Relaxed structures from a DFT study of Ga on Si's site at the Si core of the basal 30° Shockley partial in SiC (P63mc)

They can include metastable forms and reference structures, such as a clean host or a free molecule. Learned potentials proposed many of the starting structures, and made any amorphous part.

The defect in the dipole's cell (C448GaSi447, net moment 1 μB), relaxed in r2SCAN:
896
Lattice="19.1785 -20.1684 -0.681 18.2296 20.1684 0.7312 0 0 12.3107" pbc="T T T"
C 20.712 -0.312 0.017
Si 11.869 0.265 0.048
Si 17.146 0.311 0.034
Si 20.816 -2.201 0.135
C 15.396 -0.33 0.089
C 17.271 -17.957 0.19
Si 20.835 -17.333 0.193
C 20.887 -15.443 0.247
C 20.895 -5.353 0.241
Si 19.104 -4.729 0.229
C 19.05 -2.833 0.16
C 24.413 -2.801 0.174
Si 15.491 -2.219 0.195
Si 26.198 -2.174 0.211
C 15.553 -15.433 0.284
Si 19.114 -14.809 0.258
C 19.141 -12.913 0.29
C 24.501 -12.928 0.312
Si 15.587 -12.286 0.324
Si 20.926 -12.29 0.29
C 15.593 -10.402 0.325
C 20.932 -10.399 0.301
Si 17.37 -9.771 0.302
Si 22.714 -9.764 0.321
C 17.362 -7.879 0.284
C 22.705 -7.863 0.315
Si 15.583 -7.26 0.299
Si 20.918 -7.245 0.282
C 15.562 -5.375 0.272
C 26.272 -5.318 0.345
Si 13.782 -4.755 0.312
Si 24.47 -4.702 0.272
C 13.742 -2.862 0.277
Si 10.25 -2.317 0.337
C 13.807 -12.9 0.364
C 10.257 -10.389 0.428
C 26.287 -10.406 0.381
Si 12.037 -9.772 0.376
Si 28.071 -9.768 0.448
C 12.033 -7.891 0.357
Si 10.253 -7.284 0.418
Si 26.282 -7.22 0.384
C 10.249 -5.413 0.422
C 28.066 -7.858 0.473
Si 8.479 -4.784 0.496
Si 29.901 -4.702 0.525
C 8.487 -2.906 0.535
C 29.983 -2.842 0.507
C 31.68 -5.363 0.591
Si 4.998 -2.221 0.65
Si 8.667 0.248 0.592
C 3.221 -2.845 0.664
Si 31.741 -2.208 0.673
C 5.074 -0.327 0.748
C 31.869 -0.3 0.831
Si 3.325 0.312 0.776
Si 35.42 0.319 0.835
Si 30.145 0.366 0.914
C 3.425 2.202 0.872
Si 7.05 2.787 0.937
C 8.848 2.114 0.989
C 30.214 2.263 1.016
Si 33.742 2.846 0.96
C 7.09 4.684 0.994
Si 5.303 5.337 0.963
Si 7.112 7.86 1.038
Si 28.495 2.97 1.149
Si 10.698 5.297 1.121
Si 32.021 5.38 1.068
C 10.69 7.21 1.122
C 28.487 4.823 1.166
Si 26.708 5.424 1.246
C 26.708 7.299 1.235
Si 12.473 7.853 1.205
Si 28.488 7.908 1.174
C 12.465 9.752 1.214
Si 24.926 10.401 1.229
C 24.929 12.281 1.224
Si 12.475 12.92 1.245
C 24.993 2.259 1.327
C 12.498 4.683 1.259
C 23.181 4.755 1.327
Si 16.077 5.35 1.329
Si 21.402 5.375 1.346
C 16.053 7.245 1.284
C 21.384 7.265 1.311
Si 17.828 7.876 1.305
Si 23.153 7.899 1.287
C 17.819 9.765 1.292
C 23.15 9.777 1.267
Si 14.25 10.388 1.26
Si 19.596 10.4 1.293
C 14.256 12.286 1.28
C 19.605 12.292 1.299
Si 17.828 12.915 1.307
Si 23.159 12.909 1.27
C 17.855 14.804 1.337
C 23.175 14.792 1.3
Si 16.082 15.437 1.336
Si 21.41 15.431 1.336
C 14.342 2.189 1.424
C 19.707 2.216 1.433
Si 12.524 2.786 1.355
Si 17.918 2.837 1.43
Si 23.216 2.869 1.379
C 17.866 4.726 1.361
C 16.135 17.333 1.397
Si 17.923 17.962 1.415
C 23.352 -0.297 1.537
Si 19.807 0.32 1.54
Si 25.076 0.366 1.461
C 18.003 19.859 1.493
C 18.06 -0.322 1.578
Si 14.453 0.299 1.602
C 19.931 -17.959 1.718
Si 18.167 -17.329 1.737
C 16.393 -2.846 1.733
C 21.725 -2.822 1.697
Si 18.149 -2.21 1.688
Si 23.498 -2.189 1.692
C 12.664 -0.351 1.695
C 18.216 -15.439 1.792
Si 16.448 -14.804 1.823
Si 21.793 -14.816 1.796
C 21.818 -12.917 1.827
Si 18.253 -12.289 1.833
Si 23.606 -12.295 1.849
C 18.26 -10.401 1.839
Si 20.039 -9.768 1.837
C 14.694 -7.88 1.847
C 20.03 -7.872 1.823
Si 18.248 -7.252 1.816
C 18.225 -5.364 1.78
C 23.579 -5.335 1.817
Si 16.441 -4.739 1.793
Si 21.781 -4.719 1.775
C 27.083 -2.769 1.786
Si 12.828 -2.233 1.808
C 16.471 -12.912 1.854
Si 12.925 -12.272 1.914
C 12.927 -10.396 1.907
C 23.609 -10.398 1.867
Si 14.703 -9.77 1.867
Si 25.393 -9.762 1.911
C 25.386 -7.852 1.916
Si 12.913 -7.265 1.884
Si 23.598 -7.232 1.858
C 12.894 -5.379 1.868
Si 11.114 -4.757 1.944
Si 27.171 -4.659 1.892
Si 9.364 -9.772 1.976
C 9.362 -7.898 1.963
Si 7.589 -7.275 2.023
Si 28.965 -7.213 2.029
C 7.598 -5.4 2.045
C 28.973 -5.307 2.043
C 11.067 -2.831 1.951
Si 5.838 -4.749 2.105
Si 7.665 -2.259 2.117
Ga 29.022 -2.174 2.129
Si 32.579 -4.724 2.155
C 5.877 -2.856 2.163
C 32.629 -2.826 2.221
Si 2.348 -2.209 2.214
C 7.827 -0.367 2.195
Si 34.426 -2.205 2.261
C 2.42 -0.314 2.292
Si 0.667 0.318 2.314
Si 6.025 0.287 2.276
C 34.518 -0.307 2.361
C 29.247 -0.182 2.439
Si 32.758 0.326 2.397
C 6.125 2.174 2.443
Si 4.344 2.819 2.428
Si 27.618 0.565 2.508
C 32.846 2.22 2.493
C 4.394 4.712 2.486
Si 9.781 2.727 2.619
Si 31.1 2.872 2.565
C 9.792 4.645 2.624
C 31.127 4.758 2.614
Si 8.001 5.309 2.558
C 8.008 7.22 2.583
C 27.597 2.379 2.708
Si 29.372 5.422 2.696
C 29.376 7.297 2.704
Si 9.793 7.849 2.651
C 9.787 9.753 2.677
Si 11.569 10.394 2.743
Si 25.832 2.935 2.838
C 25.822 4.801 2.805
Si 13.396 5.329 2.8
C 13.376 7.23 2.759
C 24.042 7.286 2.824
Si 15.154 7.865 2.811
Si 20.493 7.886 2.848
Si 25.816 7.907 2.78
C 15.145 9.757 2.806
C 20.486 9.771 2.83
C 25.815 9.779 2.76
Si 16.925 10.394 2.829
Si 22.262 10.404 2.811
C 11.569 12.299 2.769
C 16.933 12.29 2.841
C 22.268 12.291 2.811
Si 15.153 12.915 2.828
Si 20.495 12.915 2.839
C 11.608 2.135 2.897
C 22.355 2.231 2.938
C 15.192 4.713 2.869
C 20.527 4.736 2.897
Si 18.744 5.361 2.892
Si 24.048 5.404 2.85
C 18.721 7.255 2.851
C 15.18 14.807 2.859
C 20.518 14.801 2.869
Si 18.75 15.435 2.886
C 18.797 17.329 2.943
C 26.047 -0.251 3.02
C 17.039 2.206 2.979
Si 15.239 2.824 2.952
Si 20.574 2.848 2.958
C 15.405 -0.334 3.133
C 20.7 -0.312 3.098
Si 17.151 0.31 3.092
Si 22.445 0.335 3.056
C 19.048 -2.834 3.241
Si 20.812 -2.201 3.216
C 17.27 -17.956 3.266
Si 20.836 -17.333 3.269
C 20.888 -15.443 3.324
Si 19.114 -14.809 3.335
C 15.563 -5.375 3.347
C 20.894 -5.354 3.321
Si 19.103 -4.729 3.309
C 13.743 -2.866 3.333
C 24.426 -2.788 3.273
Si 15.491 -2.222 3.26
Si 26.223 -2.148 3.274
Si 11.793 0.255 3.296
C 15.553 -15.432 3.361
C 13.807 -12.9 3.442
C 19.141 -12.913 3.367
C 24.499 -12.925 3.39
Si 15.587 -12.286 3.401
Si 20.926 -12.29 3.367
C 15.593 -10.402 3.4
C 20.931 -10.399 3.379
Si 17.37 -9.771 3.378
Si 22.714 -9.765 3.399
C 12.033 -7.891 3.434
C 17.362 -7.879 3.36
C 22.704 -7.864 3.393
Si 15.583 -7.26 3.376
Si 20.918 -7.245 3.361
C 26.276 -5.309 3.432
Si 13.783 -4.757 3.385
Si 24.476 -4.693 3.356
C 10.257 -10.388 3.506
C 26.288 -10.405 3.459
Si 12.037 -9.772 3.452
Si 28.071 -9.767 3.524
C 28.066 -7.856 3.549
Si 10.253 -7.285 3.486
Si 26.283 -7.215 3.466
C 10.248 -5.415 3.492
Si 8.476 -4.79 3.585
Si 29.899 -4.683 3.628
C 8.475 -2.917 3.646
Si 10.229 -2.316 3.598
C 31.676 -5.356 3.67
C 3.221 -2.844 3.736
Si 5 -2.221 3.719
C 29.991 -2.82 3.771
Si 31.748 -2.197 3.782
C 5.083 -0.327 3.791
Si 3.329 0.312 3.832
Si 8.594 0.263 3.841
C 31.851 -0.289 3.925
Si 35.421 0.32 3.911
C 3.428 2.202 3.946
Si 30.103 0.384 4.004
Si 7.036 2.803 4.022
Si 33.741 2.847 4.036
Si 5.3 5.343 4.041
C 8.812 2.138 4.085
C 30.207 2.265 4.114
C 7.082 4.694 4.074
Si 32.021 5.38 4.147
Si 7.112 7.86 4.116
C 10.219 -0.506 4.16
Si 28.477 2.941 4.238
C 28.483 4.809 4.246
Si 10.7 5.297 4.196
C 10.691 7.21 4.198
C 12.504 4.688 4.33
Si 26.709 5.422 4.325
C 26.709 7.299 4.313
Si 12.473 7.853 4.282
Si 28.487 7.91 4.252
C 12.465 9.752 4.291
C 23.15 9.778 4.345
Si 14.249 10.389 4.338
Si 24.926 10.402 4.306
C 24.93 12.283 4.3
Si 12.473 12.924 4.322
Si 23.159 12.91 4.346
C 24.992 2.263 4.401
Si 12.538 2.796 4.426
C 17.865 4.725 4.439
C 23.18 4.756 4.405
Si 16.076 5.348 4.407
Si 21.402 5.375 4.424
C 16.053 7.244 4.362
C 21.384 7.266 4.389
Si 17.827 7.876 4.383
Si 23.152 7.9 4.365
C 17.819 9.765 4.37
Si 19.596 10.399 4.371
C 14.255 12.288 4.357
C 19.605 12.292 4.377
Si 17.828 12.915 4.385
C 17.854 14.804 4.416
C 23.175 14.793 4.373
Si 16.081 15.438 4.413
Si 21.41 15.432 4.411
Si 25.098 0.37 4.522
C 14.358 2.191 4.496
C 19.704 2.215 4.512
Si 17.915 2.835 4.509
Si 23.218 2.869 4.456
C 16.135 17.334 4.473
Si 17.922 17.963 4.492
C 23.356 -0.289 4.599
Si 19.797 0.32 4.62
C 18.002 19.859 4.571
C 18.042 -0.32 4.659
Si 14.538 0.298 4.664
C 19.934 -17.96 4.795
Si 18.168 -17.33 4.814
C 16.382 -2.842 4.812
C 21.725 -2.821 4.775
Si 18.142 -2.21 4.766
Si 23.495 -2.178 4.769
C 12.848 -0.366 4.752
C 18.216 -15.44 4.869
Si 16.448 -14.804 4.901
Si 21.79 -14.812 4.874
C 16.47 -12.911 4.932
C 21.817 -12.914 4.905
Si 18.252 -12.289 4.911
Si 23.606 -12.295 4.927
C 18.259 -10.401 4.917
C 23.609 -10.398 4.945
Si 14.708 -9.775 4.944
Si 20.038 -9.768 4.915
C 14.705 -7.893 4.924
C 20.028 -7.872 4.901
Si 18.246 -7.252 4.894
Si 23.597 -7.233 4.935
C 12.928 -5.418 4.945
C 18.221 -5.364 4.859
C 23.578 -5.337 4.893
Si 16.436 -4.737 4.872
Si 21.781 -4.718 4.853
C 27.198 -2.736 4.89
Si 12.874 -2.26 4.882
Si 12.925 -12.271 4.992
C 12.928 -10.394 4.985
Si 25.394 -9.762 4.989
C 9.365 -7.89 5.041
C 25.386 -7.852 4.995
Si 12.93 -7.285 4.961
Si 11.154 -4.837 5.018
Si 27.19 -4.664 4.974
C 11.168 -3.008 5.021
Si 9.366 -9.769 5.054
Si 7.588 -7.277 5.102
Si 28.964 -7.225 5.107
C 7.59 -5.405 5.125
C 28.971 -5.327 5.125
Si 5.829 -4.755 5.183
Si 32.585 -4.721 5.23
C 5.844 -2.869 5.242
Si 7.602 -2.251 5.199
Si 29.041 -2.158 5.218
C 32.656 -2.825 5.307
Si 2.355 -2.209 5.291
Si 34.44 -2.203 5.343
C 7.615 -0.357 5.295
C 2.438 -0.313 5.368
C 34.526 -0.305 5.436
Si 0.675 0.317 5.39
Si 5.929 0.303 5.367
C 29.161 -0.257 5.507
Si 32.771 0.332 5.465
C 6.101 2.188 5.524
Si 4.333 2.831 5.508
C 32.849 2.224 5.571
Si 31.101 2.875 5.643
C 4.388 4.72 5.564
Si 8.003 5.31 5.635
Si 9.8 2.74 5.687
C 9.797 4.652 5.701
C 31.129 4.76 5.694
C 8.008 7.221 5.66
Si 9.793 7.849 5.728
C 27.589 2.374 5.782
Si 29.374 5.425 5.767
C 13.375 7.228 5.838
C 29.377 7.3 5.779
C 9.787 9.754 5.754
C 25.816 9.781 5.838
Si 11.569 10.393 5.821
C 11.569 12.299 5.846
C 10.245 -0.515 5.9
Si 25.835 2.932 5.909
C 15.19 4.712 5.95
C 25.821 4.8 5.883
Si 13.393 5.326 5.88
Si 24.049 5.403 5.927
C 18.722 7.255 5.929
C 24.042 7.286 5.901
Si 15.154 7.865 5.888
Si 20.493 7.886 5.926
Si 25.817 7.908 5.857
C 15.144 9.757 5.883
C 20.487 9.771 5.908
Si 16.925 10.394 5.906
Si 22.262 10.404 5.889
C 16.933 12.29 5.919
C 22.27 12.292 5.889
Si 15.153 12.915 5.906
Si 20.496 12.916 5.916
C 15.182 14.806 5.937
C 20.52 14.803 5.947
C 11.639 2.154 5.956
C 22.359 2.231 6.016
Si 15.236 2.823 6.033
Si 20.577 2.848 6.036
C 20.528 4.736 5.975
Si 18.745 5.361 5.97
Si 18.751 15.436 5.963
C 18.8 17.331 6.02
C 25.949 -0.285 6.06
Si 22.454 0.336 6.125
Si 27.593 0.552 6.138
C 17.036 2.206 6.061
C 15.396 -0.33 6.245
C 20.707 -0.312 6.173
Si 11.869 0.265 6.203
Si 17.146 0.312 6.19
C 17.271 -17.956 6.344
Si 20.835 -17.333 6.348
C 19.048 -2.834 6.317
C 24.43 -2.801 6.342
Si 15.491 -2.219 6.35
Si 20.813 -2.201 6.293
Si 26.212 -2.146 6.348
C 15.553 -15.433 6.44
C 20.887 -15.442 6.402
Si 19.114 -14.809 6.413
C 19.141 -12.913 6.445
Si 20.926 -12.29 6.445
C 17.361 -7.879 6.439
Si 20.918 -7.245 6.438
C 15.562 -5.375 6.428
C 20.894 -5.354 6.398
Si 19.103 -4.729 6.385
Si 24.472 -4.7 6.431
C 13.742 -2.862 6.432
C 13.806 -12.9 6.521
C 24.501 -12.928 6.467
Si 15.586 -12.286 6.48
C 15.593 -10.402 6.48
C 20.931 -10.399 6.456
C 26.287 -10.406 6.537
Si 12.037 -9.772 6.532
Si 17.37 -9.771 6.457
Si 22.714 -9.764 6.477
C 12.033 -7.891 6.512
C 22.704 -7.863 6.47
Si 15.582 -7.26 6.454
Si 26.284 -7.214 6.543
C 26.278 -5.302 6.509
Si 13.782 -4.755 6.468
Si 10.25 -2.317 6.493
C 10.257 -10.39 6.584
Si 28.071 -9.77 6.603
C 28.065 -7.86 6.628
Si 10.253 -7.284 6.573
C 10.249 -5.413 6.577
C 31.673 -5.349 6.747
Si 8.479 -4.784 6.651
Si 29.893 -4.697 6.691
C 8.487 -2.906 6.691
Si 8.667 0.248 6.747
C 3.221 -2.845 6.819
C 29.94 -2.798 6.767
Si 4.999 -2.221 6.805
Si 31.757 -2.196 6.841
C 5.074 -0.327 6.903
Si 3.325 0.312 6.931
C 31.881 -0.296 6.988
Si 35.421 0.321 6.989
C 3.425 2.202 7.027
Si 30.146 0.346 7.059
C 8.848 2.114 7.144
Si 7.05 2.787 7.092
Si 33.742 2.846 7.114
C 7.09 4.684 7.15
Si 5.303 5.337 7.118
C 30.204 2.247 7.18
Si 32.021 5.38 7.226
Si 7.112 7.859 7.194
Si 28.484 2.973 7.3
C 28.491 4.828 7.321
Si 10.698 5.296 7.276
C 10.691 7.21 7.277
Si 28.488 7.907 7.33
C 12.498 4.683 7.414
Si 26.71 5.423 7.4
C 16.053 7.245 7.439
C 26.708 7.299 7.39
Si 12.473 7.853 7.36
Si 23.153 7.898 7.442
C 12.465 9.752 7.369
C 17.819 9.765 7.448
C 23.15 9.777 7.423
Si 14.248 10.39 7.415
Si 19.597 10.4 7.448
Si 24.926 10.401 7.385
C 14.253 12.291 7.435
C 24.929 12.281 7.379
Si 12.471 12.924 7.399
Si 23.159 12.909 7.426
C 25 2.252 7.48
Si 12.524 2.786 7.51
Si 23.223 2.866 7.534
C 17.866 4.726 7.516
C 23.183 4.753 7.483
Si 16.077 5.35 7.484
Si 21.404 5.373 7.502
C 21.385 7.265 7.467
Si 17.828 7.876 7.461
C 19.605 12.292 7.455
Si 17.828 12.915 7.462
C 17.855 14.804 7.493
C 23.175 14.792 7.456
Si 16.083 15.438 7.491
Si 21.411 15.431 7.491
Si 25.076 0.352 7.606
C 14.341 2.189 7.58
C 19.707 2.216 7.589
Si 17.918 2.837 7.586
C 16.141 17.334 7.554
Si 17.926 17.963 7.571
C 18.003 19.859 7.648
C 18.061 -0.321 7.735
C 23.346 -0.298 7.692
Si 19.808 0.321 7.697
Si 18.148 -2.21 7.844
Si 23.501 -2.186 7.847
Si 14.453 0.299 7.758
C 19.932 -17.959 7.873
Si 18.168 -17.329 7.892
C 18.216 -15.439 7.947
C 18.224 -5.365 7.936
Si 16.44 -4.739 7.949
Si 21.781 -4.72 7.93
C 16.392 -2.846 7.889
C 21.728 -2.823 7.852
C 12.664 -0.351 7.851
Si 16.448 -14.804 7.978
Si 21.793 -14.816 7.951
C 16.471 -12.912 8.009
C 21.818 -12.917 7.982
Si 18.253 -12.289 7.989
Si 23.606 -12.295 8.004
C 18.259 -10.401 7.994
C 23.609 -10.398 8.022
Si 14.703 -9.77 8.022
Si 20.039 -9.768 7.992
C 14.694 -7.88 8.002
C 20.029 -7.873 7.979
Si 12.913 -7.265 8.039
Si 18.247 -7.253 7.971
Si 23.597 -7.233 8.013
C 12.894 -5.379 8.023
C 23.579 -5.337 7.972
C 27.204 -2.722 7.968
Si 12.828 -2.234 7.964
Si 12.925 -12.272 8.07
C 12.927 -10.396 8.062
Si 9.364 -9.773 8.132
Si 25.393 -9.763 8.066
C 9.363 -7.898 8.118
C 25.386 -7.851 8.071
Si 11.114 -4.757 8.1
Si 27.19 -4.659 8.053
C 11.067 -2.831 8.107
Si 7.59 -7.275 8.178
Si 28.964 -7.227 8.184
C 7.598 -5.4 8.201
C 28.974 -5.322 8.198
Si 5.839 -4.749 8.26
Si 32.582 -4.723 8.31
C 5.877 -2.856 8.318
Si 7.665 -2.259 8.272
Si 29.054 -2.164 8.292
C 32.638 -2.825 8.379
Si 2.35 -2.209 8.37
Si 34.436 -2.203 8.418
C 7.827 -0.367 8.35
C 2.42 -0.314 8.447
Si 6.025 0.287 8.431
C 34.524 -0.306 8.517
Si 0.667 0.318 8.469
Si 27.639 0.549 8.513
C 29.276 -0.291 8.604
Si 32.767 0.327 8.552
C 6.125 2.174 8.599
C 32.848 2.22 8.649
Si 4.344 2.819 8.583
C 4.394 4.712 8.641
Si 31.099 2.864 8.718
Si 8.001 5.308 8.713
C 8.008 7.22 8.738
Si 9.781 2.727 8.774
C 9.792 4.645 8.78
C 31.127 4.753 8.77
Si 9.793 7.848 8.806
C 9.787 9.752 8.831
C 27.622 2.369 8.867
Si 29.373 5.42 8.851
C 13.376 7.23 8.915
C 29.377 7.296 8.861
Si 25.818 7.905 8.935
C 25.816 9.778 8.916
Si 11.569 10.392 8.898
C 11.569 12.299 8.924
Si 25.854 2.921 8.986
C 15.192 4.713 9.024
C 25.828 4.792 8.959
Si 13.396 5.329 8.955
Si 18.745 5.361 9.048
Si 24.054 5.399 9.004
C 18.722 7.255 9.007
C 24.044 7.282 8.979
Si 15.154 7.866 8.966
Si 20.493 7.885 9.003
C 15.145 9.758 8.961
C 20.487 9.77 8.986
Si 16.925 10.394 8.984
Si 22.262 10.403 8.966
C 16.933 12.291 8.996
C 22.269 12.291 8.967
Si 15.153 12.915 8.984
Si 20.496 12.915 8.994
C 15.18 14.807 9.014
C 20.519 14.801 9.024
Si 18.751 15.436 9.041
C 11.607 2.135 9.052
C 17.039 2.206 9.134
C 22.36 2.229 9.094
Si 15.239 2.824 9.107
Si 20.577 2.848 9.114
C 20.529 4.736 9.053
C 18.8 17.33 9.099
C 26.061 -0.248 9.165
Si 17.151 0.311 9.248
Si 22.453 0.335 9.212
C 15.405 -0.334 9.289
C 20.705 -0.312 9.257
C 17.272 -17.957 9.422
Si 20.836 -17.334 9.425
C 19.048 -2.834 9.395
C 24.446 -2.79 9.417
Si 15.491 -2.222 9.415
Si 20.812 -2.201 9.37
Si 26.239 -2.13 9.44
C 15.554 -15.433 9.517
C 20.888 -15.443 9.48
Si 19.114 -14.809 9.491
C 19.141 -12.914 9.522
C 24.499 -12.925 9.545
Si 20.926 -12.291 9.523
C 20.931 -10.399 9.534
Si 17.37 -9.771 9.534
C 17.362 -7.879 9.516
C 22.703 -7.865 9.547
Si 15.583 -7.26 9.532
Si 20.917 -7.246 9.516
C 15.562 -5.375 9.502
C 20.893 -5.355 9.475
Si 13.783 -4.757 9.54
Si 19.103 -4.729 9.463
Si 24.478 -4.695 9.507
C 13.742 -2.866 9.489
Si 11.792 0.255 9.451
C 13.808 -12.9 9.597
Si 15.587 -12.286 9.556
C 15.593 -10.402 9.555
C 26.287 -10.408 9.614
Si 12.037 -9.772 9.608
Si 22.713 -9.765 9.554
C 12.033 -7.891 9.589
Si 10.253 -7.285 9.642
Si 26.284 -7.216 9.619
C 10.248 -5.415 9.648
C 26.28 -5.304 9.583
C 10.257 -10.389 9.662
Si 28.07 -9.771 9.68
C 28.065 -7.862 9.703
Si 8.476 -4.79 9.74
C 31.673 -5.352 9.825
Si 29.892 -4.705 9.772
C 8.475 -2.917 9.801
C 29.935 -2.806 9.825
Si 10.229 -2.316 9.753
C 3.222 -2.844 9.892
Si 5 -2.221 9.874
Si 31.752 -2.196 9.925
C 5.083 -0.327 9.946
Si 3.329 0.312 9.988
Si 8.594 0.263 9.996
C 31.866 -0.296 10.082
Si 35.423 0.32 10.069
Si 30.12 0.352 10.146
C 3.428 2.201 10.102
C 8.812 2.138 10.24
Si 7.036 2.802 10.177
Si 33.743 2.846 10.192
C 7.082 4.694 10.229
Si 5.3 5.342 10.196
C 10.219 -0.506 10.315
C 30.213 2.242 10.263
Si 32.022 5.38 10.3
Si 7.111 7.858 10.271
Si 28.489 2.931 10.382
C 28.487 4.801 10.406
Si 10.7 5.297 10.351
C 10.691 7.21 10.354
Si 12.473 7.852 10.437
Si 28.487 7.908 10.408
C 12.465 9.752 10.447
C 12.504 4.688 10.485
Si 26.713 5.416 10.478
C 16.053 7.244 10.517
C 21.385 7.265 10.545
C 26.71 7.294 10.468
Si 17.828 7.876 10.538
Si 23.154 7.898 10.519
C 17.819 9.764 10.525
C 23.15 9.777 10.5
Si 14.249 10.389 10.493
Si 19.596 10.399 10.526
Si 24.926 10.401 10.461
C 14.254 12.29 10.513
C 19.605 12.292 10.532
C 24.93 12.282 10.456
Si 12.472 12.922 10.478
Si 17.828 12.915 10.54
Si 23.159 12.91 10.501
C 23.175 14.792 10.529
C 25.003 2.264 10.556
Si 12.537 2.796 10.581
Si 23.224 2.868 10.61
C 17.865 4.724 10.594
C 23.184 4.754 10.56
Si 16.076 5.348 10.562
Si 21.404 5.374 10.579
C 17.855 14.804 10.57
Si 16.083 15.437 10.569
Si 21.411 15.432 10.567
C 16.141 17.333 10.628
Si 17.926 17.962 10.647
Si 25.121 0.376 10.668
C 14.358 2.191 10.652
C 19.705 2.215 10.667
Si 17.915 2.835 10.664
C 18.004 19.859 10.727
C 18.044 -0.32 10.814
C 23.377 -0.291 10.76
Si 14.537 0.298 10.82
Si 19.799 0.32 10.776
C 21.728 -2.82 10.924
Si 18.142 -2.209 10.921
Si 23.5 -2.183 10.917
C 12.848 -0.366 10.907
C 19.934 -17.961 10.951
Si 18.169 -17.33 10.97
C 18.216 -15.44 11.025
Si 21.789 -14.812 11.029
Si 18.246 -7.252 11.049
C 18.221 -5.364 11.014
C 23.578 -5.338 11.044
Si 16.436 -4.737 11.027
Si 21.782 -4.719 11.005
C 16.382 -2.842 10.967
Si 12.874 -2.26 11.037
Si 16.448 -14.804 11.056
C 16.471 -12.911 11.087
C 21.817 -12.915 11.06
Si 12.926 -12.272 11.147
Si 18.252 -12.289 11.067
Si 23.606 -12.295 11.082
C 12.928 -10.395 11.14
C 18.259 -10.401 11.072
C 23.608 -10.399 11.1
Si 14.708 -9.776 11.1
Si 20.038 -9.768 11.07
Si 25.393 -9.764 11.142
C 14.705 -7.893 11.08
C 20.028 -7.872 11.057
C 25.385 -7.855 11.146
Si 12.93 -7.285 11.117
Si 23.597 -7.234 11.088
C 12.928 -5.418 11.1
Si 27.187 -4.669 11.133
C 27.193 -2.736 11.051
Si 9.366 -9.769 11.209
C 9.365 -7.89 11.196
Si 11.154 -4.837 11.174
C 11.168 -3.008 11.176
Si 7.588 -7.277 11.257
Si 28.963 -7.231 11.26
C 7.59 -5.405 11.281
C 28.97 -5.335 11.271
Si 5.829 -4.755 11.339
Si 32.585 -4.725 11.389
C 5.844 -2.869 11.398
C 32.654 -2.829 11.448
Si 7.602 -2.251 11.354
Si 2.355 -2.209 11.447
Si 29.038 -2.179 11.365
Si 34.439 -2.205 11.492
C 7.615 -0.357 11.45
C 2.438 -0.314 11.524
Si 0.675 0.317 11.547
Si 5.929 0.303 11.523
C 34.527 -0.307 11.593
Si 32.773 0.327 11.625
C 29.172 -0.272 11.653
C 6.101 2.188 11.679
C 32.852 2.221 11.726
Si 4.333 2.831 11.664
C 4.388 4.72 11.719
Si 9.8 2.74 11.842
Si 31.107 2.875 11.791
C 31.131 4.76 11.844
Si 8.003 5.31 11.79
C 8.008 7.22 11.816
C 27.597 2.355 11.946
C 9.797 4.652 11.857
Si 29.375 5.423 11.922
C 29.377 7.297 11.936
Si 9.793 7.848 11.884
C 9.787 9.753 11.909
C 25.825 4.795 12.039
Si 13.393 5.326 12.036
C 13.375 7.228 11.994
Si 15.154 7.865 12.043
Si 25.818 7.906 12.012
C 15.144 9.757 12.038
C 25.817 9.78 11.993
Si 11.57 10.391 11.976
Si 22.262 10.404 12.043
C 11.57 12.296 12.001
C 22.27 12.292 12.044
C 10.245 -0.515 12.055
C 11.638 2.154 12.112
Si 25.834 2.929 12.069
C 15.19 4.712 12.105
C 20.529 4.736 12.129
Si 18.746 5.361 12.125
Si 24.051 5.401 12.083
C 18.722 7.255 12.084
C 24.043 7.284 12.057
Si 20.493 7.886 12.081
C 20.487 9.771 12.063
Si 16.925 10.393 12.061
C 16.934 12.289 12.074
Si 15.154 12.914 12.062
Si 20.496 12.916 12.072
C 15.183 14.804 12.091
C 20.52 14.802 12.102
Si 18.751 15.436 12.119
Si 27.618 0.539 12.17
C 17.036 2.206 12.216
C 22.361 2.23 12.169
Si 15.236 2.823 12.188
Si 20.577 2.847 12.19
C 18.801 17.331 12.177
C 25.986 -0.282 12.253
Si 22.461 0.335 12.281
